Relaxed surfaces of Ti6CN2 (C2/m)

Miller indices refer to the conventional cell with roughly a = 5.2 Å, b = 9.0 Å, c = 5.2 Å, beta = 109.5°. A slab's termination, or an adsorbate's site, needn't be the most stable one. Unless it was free, the lattice is the bulk crystal's, which may come from another functional.

A (001) slab with N added as an adsorbate (2 C, 5 N and 12 Ti atoms), relaxed in RPBE with the first 9 atoms held:
19
Lattice="5.2122 0 0 -2.6061 4.6344 0 0 0 21.8779" pbc="T T F"
Ti 4.644 0 6.144
Ti 2.011 1.559 6.143
Ti -0.595 3.076 6.143
C 2.892 0 7.256
N 0.284 1.544 7.262
N 2.89 3.09 7.262
Ti 1.144 0 8.432
Ti 3.762 1.558 8.422
Ti 1.156 3.077 8.422
Ti -1.358 3.075 10.868
Ti 1.248 1.555 10.961
Ti 1.267 4.634 10.952
N -0.494 1.551 12.103
N 2.131 3.081 12.102
C -0.494 4.621 12.106
Ti 3.062 1.666 13.298
Ti 0.26 3.072 13.296
Ti -2.167 4.48 13.317
N -1.362 3.076 14.392

A (001) slab (2 C, 4 N and 12 Ti atoms), relaxed in RPBE with the first 9 atoms held:
18
Lattice="5.2122 0 0 -2.6061 4.6344 0 0 0 21.8779" pbc="T T F"
Ti 4.644 0 6.144
Ti 2.011 1.559 6.143
Ti -0.595 3.076 6.143
C 2.892 0 7.256
N 0.284 1.544 7.262
N 2.89 3.09 7.262
Ti 1.144 0 8.432
Ti 3.762 1.558 8.422
Ti 1.156 3.077 8.422
Ti 0.934 4.632 10.943
Ti 0.922 1.556 10.952
Ti -1.684 3.074 10.952
N -0.813 1.543 12.114
N 1.794 3.088 12.115
C -0.814 4.632 12.124
Ti 2.674 1.557 13.237
Ti 0.068 3.074 13.237
Ti -2.566 4.633 13.234
